Relaxed surfaces of DyHf4N6 (C2/m)

Miller indices refer to the conventional cell with roughly a = 5.6 Å, b = 9.7 Å, c = 5.6 Å, beta = 109.5°. A slab's termination, or an adsorbate's site, needn't be the most stable one. Unless it was free, the lattice is the bulk crystal's, which may come from another functional.

A (10-1) slab (5 Dy, 20 Hf and 30 N atoms), relaxed in r2SCAN:
55
Lattice="6.4059 0 0 0 9.8055 0 0 0 24.4585" pbc="T T F"
Dy 3.19 4.903 7.477
N 4.822 0 7.55
N 1.566 0 7.678
Hf 6.37 1.661 7.837
N 1.678 3.01 7.767
N 4.726 3.017 7.797
N 1.678 6.796 7.767
N 4.726 6.788 7.797
Hf 6.37 8.145 7.837
Hf 3.236 1.561 7.897
Hf 3.236 8.245 7.897
N 3.197 4.903 9.732
N 0.016 1.796 9.917
Hf 1.585 3.359 9.916
Hf 1.585 6.447 9.916
N 0.016 8.009 9.917
Dy 1.562 0 10.005
N 3.147 1.783 9.98
Hf 4.783 3.318 9.955
N 6.381 4.903 9.963
Hf 4.783 6.488 9.955
N 3.147 8.023 9.98
N 4.778 0 12.207
Hf 6.379 1.587 12.229
Hf 3.176 1.664 12.229
N 1.536 3.09 12.236
N 4.816 3.09 12.223
Dy 6.379 4.903 12.229
N 1.536 6.716 12.236
N 4.816 6.716 12.223
Hf 3.176 8.142 12.229
Hf 6.379 8.219 12.229
N 1.573 0 12.252
Dy 4.79 0 14.453
N 3.204 1.783 14.478
N 6.335 1.796 14.542
Hf 1.568 3.318 14.504
Hf 4.766 3.359 14.543
N 6.377 4.903 14.495
Hf 4.766 6.447 14.543
Hf 1.568 6.488 14.504
N 3.204 8.023 14.478
N 6.335 8.009 14.542
N 3.155 4.903 14.727
Hf 3.116 1.561 16.562
Hf 6.387 1.661 16.622
Hf 6.387 8.145 16.622
Hf 3.116 8.245 16.562
N 1.625 3.017 16.661
N 4.674 3.01 16.691
N 1.625 6.788 16.661
N 4.674 6.796 16.691
N 4.786 0 16.78
N 1.53 0 16.908
Dy 3.161 4.903 16.981
